Relaxed structures from a DFT study of the gas-phase ligand exchange AlH(CH3)2 + AlI3 → AlH(CH3)I + Al(CH3)I2

They can include metastable forms and fragments. Learned potentials proposed many of the starting structures.

A free molecule (1 Al, 1 C, 4 H and 1 I atoms, singlet), relaxed in ωB97X-D3(BJ):
7
pbc="F F F"
Al -0.081 -0.987 -0.056
C -0.06 0.946 -0.175
H -0.565 1.325 -1.078
H 0.977 1.323 -0.175
H -0.553 1.391 0.706
H -0.758 -1.966 -1.093
I 1.041 -2.031 1.871

A free molecule (1 Al, 1 C, 3 H and 2 I atoms, singlet), relaxed in ωB97X-D3(BJ):
7
pbc="F F F"
Al -0.893 0.105 0.098
C 1.014 -0.132 -0.087
H 1.465 0.778 -0.519
H 1.235 -0.96 -0.78
H 1.502 -0.334 0.878
I -2.34 0.254 -1.868
I -1.983 0.288 2.279

The products' complex (2 Al, 2 C, 7 H and 3 I atoms, singlet), relaxed in ωB97X-D3(BJ):
14
pbc="F F F"
Al -0.707 0.806 0.93
C -2.391 1.597 0.422
H -3.127 1.511 1.238
H -2.274 2.668 0.187
H -2.806 1.093 -0.466
C 2.484 -1.4 -0.534
H 3.132 -0.918 -1.283
H 2.65 -2.488 -0.596
H 2.802 -1.063 0.466
H 0.314 0.652 -0.426
Al 0.627 -0.971 -0.838
I -0.89 -1.802 1.134
I 0.778 1.618 2.715
I -0.593 -1.3 -2.949
